Relaxed structures: amorphous Hf38Al37La25 oxide

A learned potential made each cell by melting and quenching, and DFT then relaxed it at 0 K.

A cell of the glass, with its volume free (Al13Hf14La9O61), relaxed in r2SCAN+rVV10:
97
Lattice="10.8828 0 0 0 10.8828 0 0 0 10.8828" pbc="T T T"
O 4.645 10.396 0.064
Hf 3.512 2.404 0.273
O 10.64 5.678 0.307
O 1.821 1.068 0.438
O 6.326 1.704 0.494
O 10.69 2.707 0.483
La 2.343 9.628 0.533
O 2.96 6.195 0.652
O 8.074 3.797 0.846
O 4.904 4.012 0.787
O 9.115 8.192 0.886
O 5.773 7.001 1.133
Al 4.586 5.703 1.238
Al 5.504 0.419 1.326
Hf 9.812 4.404 1.638
Hf 0.458 1.421 2.044
O 9.394 0.54 2.126
O 4.237 1.402 2.074
O 6.575 10.136 2.078
O 3.065 8.377 2.356
Hf 2.029 6.431 2.479
Al 9.654 7.72 2.459
O 0.545 7.863 2.524
O 8.986 6.056 2.679
O 1.296 10.575 2.72
O 1.901 2.53 2.944
O 4.023 5.798 2.934
O 10.235 2.891 3.048
O 0.698 5.057 2.95
La 5.341 8.248 3.102
Hf 8.048 10.751 3.511
O 8.798 8.786 3.553
Hf 3.809 2.605 3.671
Hf 1.95 9.157 3.918
O 5.382 3.655 4.301
Al 8.34 5.916 4.334
O 6.735 1.209 4.375
Hf 0.746 3.551 4.414
O 2.217 6.99 4.534
O 3.772 9.71 4.511
O 6.777 6.769 4.645
O 8.245 4.245 4.734
O 6.486 9.594 4.768
O 2.727 3.872 5.015
O 3.677 1.403 5.111
O 9.601 6.91 5.16
Al 9.527 8.827 5.202
O 9.163 10.627 5.194
La 4.388 5.539 5.295
O 0.43 8.837 5.271
Hf 6.93 2.971 5.459
Hf 5.075 0.026 5.622
O 0.173 2.295 5.896
O 0.275 4.883 5.92
Hf 0.672 6.833 5.896
O 4.672 7.631 6.171
Hf 6.675 8.138 6.212
O 5.65 1.598 6.816
O 8.595 8.563 6.778
O 6.142 4.303 6.918
O 8.324 2.59 6.966
O 3.451 10.657 7.14
La 3.424 2.805 7.285
Hf 10.218 3.517 7.263
O 5.744 9.657 7.326
La 9.214 0.27 7.441
O 2.103 7.59 7.377
O 6.908 6.797 7.704
O 10.622 7.169 7.708
O 8.857 4.993 7.831
Al 8.814 6.815 7.821
Hf 3.89 8.608 7.755
O 0.39 10.095 7.85
O 3.838 5.151 7.872
Al 1.967 10.866 8.092
Al 7.397 3.97 8.181
Al 5.451 5.843 8.384
Al 0.835 8.466 8.404
O 0.833 4.009 8.515
O 1.892 1.596 8.641
O 10.155 2.01 8.86
La 5.826 0.659 8.989
O 4.757 7.421 9.095
O 2.475 9.456 9.084
O 7.265 2.646 9.342
O 4.355 2.354 9.423
O 6.4 4.915 9.542
La 2.003 5.726 9.486
O 8.752 7.265 9.495
O 7.897 10.52 9.462
Al 0.809 2.619 9.744
O 0.678 7.995 10.103
La 6.994 8.28 10.476
O 2.134 3.633 10.629
Al 10.058 7.24 10.636
La 8.687 1.446 10.846
Al 6.512 3.561 10.813

A cell of the glass, with its volume free (Al14Hf14La10O64), relaxed in r2SCAN+rVV10:
102
Lattice="11.2084 0 0 0 11.2084 0 0 0 11.2084" pbc="T T T"
Al 9.431 1.376 0.078
O 2.429 2.856 0.233
O 8.913 10.89 0.328
O 0.473 4.614 0.416
Hf 4.63 4.492 0.599
Hf 2.889 9.885 0.997
O 1.204 8.505 1.112
O 10.772 1.643 1.231
Al 8.392 8.07 1.205
O 5.044 10.198 1.19
O 5.368 2.832 1.303
Al 1.7 3.949 1.429
Hf 10.081 5.297 1.469
O 8.395 6.358 1.698
O 1.554 0.032 1.753
O 3.095 4.928 1.827
O 5.674 5.678 1.867
O 9.855 8.603 1.924
O 6.86 8.228 2.176
O 9.286 3.768 2.413
Al 0.227 7.944 2.445
O 0.094 6.27 2.623
La 10.326 10.699 2.574
Al 6.992 6.493 2.686
Al 10.4 2.498 2.818
O 3.404 9.029 2.797
La 7.005 2.841 2.887
O 0.817 3.437 2.863
O 8.906 1.265 3.227
La 5.635 9.988 3.483
O 0.655 9.103 3.702
O 5.773 1.033 3.875
La 3.986 5.791 3.933
Al 2.348 8.959 4.184
O 7.191 5.873 4.309
O 10.876 1.946 4.541
O 5.363 3.96 4.572
O 5.187 7.875 4.685
O 7.962 8.87 4.718
Hf 0.901 3.646 4.973
O 2.521 7.433 5.004
O 7.928 3.16 5.142
O 2.191 1.888 5.171
O 2.618 10.317 5.223
O 10.759 5.021 5.289
O 10.225 10.79 5.261
Hf 1.069 0.285 5.398
Hf 8.905 1.44 5.397
O 2.597 4.631 5.439
Al 6.737 4.398 5.642
Hf 6.802 7.48 5.62
La 4.505 1.989 5.73
O 7.68 0.032 6.134
Hf 8.998 9.534 6.313
Al 10.663 6.107 6.629
O 6.387 5.822 6.74
Al 2.518 7.185 6.685
O 9.793 7.681 6.654
O 0.92 3.399 7.116
O 4.848 0.126 7.165
O 9.595 1.948 7.203
O 6.246 3.393 7.171
O 1.169 6.17 7.233
O 7.073 8.667 7.249
O 0.944 0.221 7.316
Al 2.321 4.577 7.302
O 3.669 6.017 7.546
O 3.602 3.393 7.774
O 2.726 8.352 7.962
Hf 6.598 10.723 7.959
O 9.914 5.424 8.093
Hf 0.111 1.905 8.213
Hf 5.29 4.759 8.291
O 8.766 10.175 8.341
La 3.12 10.558 8.639
La 8.161 3.191 8.926
O 6.947 1.13 9.031
La 8.528 7.162 8.954
O 1.941 1.703 9.244
O 2.113 4.731 9.289
O 6.96 5.173 9.313
Hf 2.874 6.883 9.426
Al 2.977 3.121 9.547
O 5.506 10.013 9.507
O 10.568 3.215 9.578
Hf 0.019 5.126 9.671
O 10.524 0.721 9.924
Al 9.542 10.342 9.914
O 4.705 3.399 9.999
O 1.004 7.01 10.016
O 10.262 8.779 10.031
O 4.5 6.036 10.29
O 1.329 10.254 10.44
O 3.284 8.499 10.622
O 9.708 5.906 10.718
Al 0.637 8.619 10.657
O 7.777 8.282 10.814
O 3.362 0.344 10.965
La 5.728 0.975 11.018
Hf 1.353 1.016 11.185
O 8.046 2.388 11.207
La 5.566 8.245 11.176

A cell of the glass, with its volume free (Al13Hf14La9O61), relaxed in r2SCAN+rVV10:
97
Lattice="10.6927 0 0 0 10.6927 0 0 0 10.6927" pbc="T T T"
O 8.967 0.445 0.144
O 6.564 1.085 0.089
O 4.51 7.805 0.054
O 6.659 3.678 0.187
O 7.336 8.967 0.234
Hf 0.006 5.087 0.644
O 2.089 8.666 0.633
Hf 7.665 5.406 0.744
Al 5.926 2.33 1.137
O 1.506 1.029 1.184
O 9.336 6.648 1.204
Al 7.224 10.553 1.159
O 1.778 6.082 1.344
Hf 4.091 9.384 1.331
O 4.177 2.535 1.501
Hf 10.316 0.421 1.597
O 8.998 3.968 1.558
La 3.806 5.018 2.112
O 6.167 5.662 2.118
O 5.771 10.084 2.097
O 6.909 2.286 2.61
La 8.132 8.022 2.63
O 10.607 9.446 2.607
O 8.28 10.381 2.591
Hf 2.662 1.716 2.708
O 1.821 3.608 2.712
O 3.938 7.715 2.804
O 10.025 1.779 2.911
La 1.492 7.858 2.896
O 3.105 10.396 2.854
Hf 8.605 3.136 3.433
O 8.256 5.503 3.522
Al 6.463 5.316 3.888
O 0.549 5.94 3.918
Al 0.92 4.226 4.076
O 4.229 1.763 4.234
La 6.511 0.535 4.315
O 4.772 4.674 4.304
Al 4.672 7.874 4.417
O 1.611 1.24 4.543
O 6.32 7.097 4.477
Al 9.582 5.892 4.674
O 9.282 7.705 4.664
O 9.98 3.997 4.752
O 4.886 9.563 4.814
La 10.112 10.237 4.814
O 7.079 3.809 4.874
O 1.871 9.126 4.945
O 8.564 1.557 5.072
Hf 3.208 10.665 5.11
O 1.92 3.75 5.419
O 7.812 9.653 5.538
O 3.617 7.096 5.65
Hf 4.589 3.152 5.727
Hf 7.575 7.825 6.12
Al 1.494 2.165 6.274
O 8.627 5.907 6.321
Al 7.636 4.415 6.453
O 3.166 1.598 6.605
O 5.698 1.614 6.597
O 0.057 1.155 6.677
Al 9.039 1.796 6.724
Al 4.615 6.141 6.813
Hf 2.094 8.178 6.754
O 5.984 4.833 6.907
O 1.206 6.297 6.926
O 0.215 9.113 6.9
O 3.638 4.578 7.029
Al 1.873 4.678 6.974
O 5.807 7.473 7.026
O 3.379 9.817 7.073
O 8.411 3.239 7.477
O 1.272 3.252 7.792
Hf 4.635 0.533 8.042
O 8.891 0.646 8.099
Al 10.613 10.454 8.062
O 7.916 8.124 8.153
O 4.109 6.63 8.522
La 10.036 6.948 8.473
O 6.052 9.886 8.596
O 1.983 8.258 8.821
O 4.375 2.203 9.044
O 1.213 0.33 9.103
La 5.214 4.329 9.136
Hf 5.779 7.825 9.096
O 9.986 9.199 9.288
Hf 8.096 9.852 9.289
O 0.931 5.859 9.692
La 2.196 2.392 9.922
La 8.773 2.695 9.889
O 9.104 5.07 9.881
O 6.651 6.223 9.868
Al 2.096 9.707 9.863
Hf 2.67 6.801 10.185
O 3.69 10.428 10.155
O 3.448 4.852 10.457
O 0.206 3.209 10.681

A cell of the glass, with its volume free (Al15Hf14La9O64), relaxed in r2SCAN+rVV10:
102
Lattice="10.7644 0 0 0 10.7644 0 0 0 10.7644" pbc="T T T"
O 7.787 8.868 0.01
O 7.146 3.914 0.077
O 3.639 7.093 0.202
Hf 5.367 4.823 0.265
La 0.701 3.197 0.516
O 9.445 4.495 0.455
O 0.487 0.663 0.642
O 3.078 4.621 0.816
Al 6.833 7.558 0.773
Hf 10.063 6.352 0.95
La 8.97 0.094 1.189
O 3.084 2.059 1.29
Al 8.277 3.438 1.46
O 7.11 1.807 1.563
O 5.689 8.757 1.609
O 5.592 6.312 1.714
O 2.904 8.801 1.689
O 8.192 6.869 1.786
Al 4.316 7.657 1.838
O 9.667 2.352 1.99
O 5.169 3.662 2.126
Al 3.405 3.575 2.185
O 10.526 7.927 2.275
La 2.171 0.161 2.367
O 0.312 5.135 2.4
O 7.598 4.041 2.977
Al 6.066 9.755 2.966
O 5.295 0.565 3.114
O 7.828 9.586 3.11
O 1.439 2.612 3.231
La 1.75 6.863 3.303
Hf 6.286 2.385 3.387
Al 10.525 1.95 3.495
Hf 8.871 7.855 3.514
O 3.29 4.601 3.634
O 4.026 7.352 3.606
O 0.121 0.269 3.741
La 5.702 5.482 3.892
Al 10.549 4.751 4.063
O 7.799 1.529 4.381
O 9.896 6.324 4.401
O 9.97 3.212 4.573
O 5.504 9.416 4.609
O 3.001 10.258 4.583
O 4.137 2.169 4.653
Al 4.554 0.413 4.841
O 7.271 7.108 4.882
Hf 2.429 3.201 4.994
O 1.205 5 5.114
O 6.396 3.561 5.27
O 9.631 8.719 5.254
O 1.865 7.667 5.535
Hf 3.958 8.463 5.563
La 7.756 10.316 5.648
Hf 8.328 3.032 5.819
La 0.96 10.249 6.093
O 5.646 0.573 6.294
O 1.449 1.995 6.295
Hf 9.864 6.92 6.395
O 9.336 1.164 6.457
O 8.918 4.925 6.462
O 4.113 6.641 6.473
Al 6.816 6.996 6.59
O 3.118 4.141 6.684
Hf 2.218 5.931 6.717
O 3.423 9.633 7.045
O 5.789 8.371 7.123
La 5.174 3.227 7.393
O 6.224 5.638 7.531
O 8.26 7.349 7.518
O 0.368 5.968 7.681
O 7.66 2.751 7.754
O 10.594 8.422 7.775
Al 1.156 2.243 8.026
O 3.95 1.28 8.109
O 7.704 10.294 8.066
Hf 5.132 10.36 8.112
O 0.721 0.539 8.359
Hf 9.196 1.163 8.474
O 2.542 6.757 8.613
Hf 4.804 6.962 8.599
O 10.351 2.902 8.661
La 8.529 4.789 8.833
Al 0.655 7.245 9.05
Hf 8.694 8.749 9.03
O 4.224 5.122 9.32
O 2.148 2.772 9.389
O 4.437 8.829 9.371
O 9.802 10.245 9.73
O 9.65 7.041 9.834
Al 0.877 10.418 9.94
O 5.596 0.533 9.958
O 1.292 8.651 10.018
Hf 3.654 1.576 10.091
O 5.149 2.939 10.072
O 6.337 6.579 10.071
O 8.263 1.602 10.17
Al 2.73 5.738 10.23
O 2.709 10.589 10.436
O 0.992 5.927 10.495
Al 6.582 1.954 10.586
Al 3.021 8.806 10.555

A cell of the glass, with its volume free (Al13Hf14La9O61), relaxed in r2SCAN+rVV10:
97
Lattice="10.8159 0 0 0 10.8159 0 0 0 10.8159" pbc="T T T"
O 0.395 6.815 0.155
O 9.509 0.908 0.442
O 1.794 4.574 0.802
Al 0.297 1.543 0.917
O 5.84 6.621 0.911
O 5.127 9.219 0.94
O 5.574 3.822 1.178
La 9.909 4.948 1.204
O 1.492 0.34 1.358
Al 8.926 8.461 1.372
O 3.284 2.539 1.492
Al 6.707 5.158 1.586
Hf 4.153 7.48 1.646
O 7.835 9.831 1.561
Al 8.3 0.731 1.701
O 6.585 1.16 1.828
O 10.527 8.974 1.753
O 2.669 8.948 1.984
O 10.702 2.829 2.061
O 8.06 4.152 2.288
O 8.44 7.132 2.357
Hf 5.01 2.428 2.534
Hf 5.986 9.952 2.564
Al 2.658 10.676 2.601
O 4.371 0.378 2.773
O 3.076 6.487 3.014
La 2.089 4.196 3.142
O 9.057 1.054 3.248
O 5.428 8.104 3.254
O 0.056 5.604 3.402
O 6.467 5.688 3.403
La 0.818 8.056 3.519
Al 10.155 2.404 3.732
Al 7.564 4.288 3.98
O 3.937 3.172 4.13
Hf 7.543 7.334 4.163
O 7.291 9.576 4.231
O 1.014 2.453 4.313
O 6.391 3.02 4.335
O 2.141 10.634 4.258
O 9.168 3.596 4.625
O 9.587 7.539 4.906
O 10.586 9.931 4.927
Hf 8.751 10.78 4.995
La 4.211 6.967 5.058
Hf 10.268 5.443 5.341
O 8.044 5.56 5.336
Al 5.062 3.42 5.478
Hf 1.135 0.887 5.59
O 10.018 1.459 5.633
O 1.561 5.457 5.644
O 4.251 9.208 5.842
O 5.232 5.104 5.964
O 6.472 7.568 5.985
O 1.579 8.066 6.018
O 7.525 1.122 6.139
Hf 10.455 8.732 6.633
Hf 8.716 2.727 6.688
O 8.671 9.687 6.835
La 6.155 9.973 6.816
O 10.326 4.024 6.88
O 4.78 2.7 7.031
Hf 6.802 5.827 7.019
Al 1.69 6.524 7.034
O 10.472 6.685 7.067
O 1.838 2.12 7.239
Hf 2.838 9.314 7.226
O 1.074 10.31 7.162
O 3.422 7.14 7.42
O 7.343 3.913 7.586
O 3.911 0.199 7.744
Al 3.492 1.934 7.862
O 9.628 1.983 8.333
O 8.111 6.655 8.362
Hf 0.505 3.282 8.516
O 5.521 5.864 8.816
O 1.35 6.606 8.755
O 10.464 8.792 8.76
O 6.718 0.34 9.039
Al 4.146 7.326 9.044
Hf 10.062 6.731 9.117
O 5.645 8.391 9.07
La 8.926 10.724 9.123
O 2.262 4.221 9.222
O 3.117 8.999 9.231
La 5.955 3.611 9.515
O 3.87 2.213 9.636
O 10.323 4.737 9.567
Hf 6.92 7.022 10.029
La 4.751 10.676 10.035
O 1.022 2.201 10.274
Al 1.83 5.73 10.256
O 8.668 7.958 10.514
O 3.32 6.796 10.607
Al 2.57 3.1 10.727
O 7.575 5.17 10.715
La 1.246 9.001 10.762

A cell of the glass, with its volume free (Al14Hf14La10O64), relaxed in r2SCAN+rVV10:
102
Lattice="11.1637 0 0 0 11.1637 0 0 0 11.1637" pbc="T T T"
La 4.132 6.336 0.136
O 7.885 9.369 0.128
Al 1.216 10.329 0.182
Al 0.517 1.516 0.597
O 8.621 3.802 0.636
O 4.362 0.469 0.679
Hf 0.43 6.883 0.672
O 5.631 7.981 1.027
O 10.978 11.093 0.971
O 3.151 4.309 1.064
O 6.063 4.956 1.158
La 7.755 7.008 1.247
O 10.976 2.955 1.398
O 2.323 10.116 1.516
O 2.054 1.906 1.609
La 8.873 10.472 1.901
Al 3.09 0.461 2.101
Hf 1.469 4.009 2.197
O 0.143 5.662 2.375
O 0.678 8.096 2.362
O 3.383 7.387 2.501
O 9.182 8.343 2.544
Al 5.016 8.053 2.674
La 5.077 3.646 2.938
La 9.356 3.646 3.006
O 4.315 1.211 3.192
Hf 2.283 8.947 3.224
O 4.412 9.605 3.195
O 7.177 2.715 3.33
O 9.5 1.119 3.399
O 8.728 5.839 3.541
O 6.386 7.461 3.555
O 2.762 4.404 3.731
Hf 10.36 7.228 3.738
O 6.925 10.989 3.688
O 2.158 0.124 3.838
Al 5.217 10.971 3.894
O 0.408 3.391 3.99
Hf 7.846 1.391 4.629
O 5.85 4.991 4.717
O 10.945 8.991 4.824
Al 3.373 1.382 4.869
La 0.117 0.901 4.962
Hf 7.289 6.417 4.965
O 4.572 2.675 5.153
O 0.577 6.304 5.216
O 8.894 7.661 5.3
O 2.447 8.593 5.251
O 9.154 2.866 5.439
Hf 1.553 4.366 5.362
O 4.379 11.122 5.463
O 2.019 2.262 5.733
O 9.076 11.026 5.717
Al 4.862 4.183 5.88
Al 9.373 9.248 5.891
O 6.887 1.433 6.476
Hf 0.723 7.931 6.522
O 3.304 4.716 6.599
O 6.167 7.053 6.599
Hf 3.342 9.768 6.622
O 8.146 5.213 6.992
O 1.937 11.037 6.992
O 0.359 4.198 7.1
O 7.772 9.353 7.057
Hf 9.489 3.708 7.223
O 10.431 9.103 7.303
O 5.697 4.068 7.441
Hf 7.999 0.101 7.521
O 10.558 1.692 7.529
Al 6.306 8.52 7.524
O 2.235 8.406 7.827
O 4.9 9.446 7.796
La 1.635 1.772 8.134
O 0.118 6.828 8.13
Al 3.848 4.271 8.263
Hf 6.63 5.827 8.33
Hf 6.13 2.197 8.361
O 8.296 2.349 8.454
O 4.098 2.378 8.492
O 6.423 0.281 8.836
Hf 0.668 5.184 9.046
O 6.872 7.799 9.023
Al 9.743 1.479 9.08
O 2.312 4.003 9.14
O 4.695 5.555 9.148
O 9.22 10.998 9.118
O 10.031 4.262 9.222
La 9.358 8.577 9.373
Al 2.15 8.198 9.549
O 7.461 5.456 10.042
O 6.115 2.888 10.286
O 1.845 6.597 10.266
O 3.643 8.564 10.332
O 10.688 2.099 10.353
O 1.696 0.68 10.469
O 0.767 8.891 10.475
La 5.526 9.831 10.556
La 3.734 2.379 10.92
Al 10.177 3.729 10.992
Al 7.055 4.137 11.103
O 0.358 4.905 11.122
O 9.833 7.112 11.151
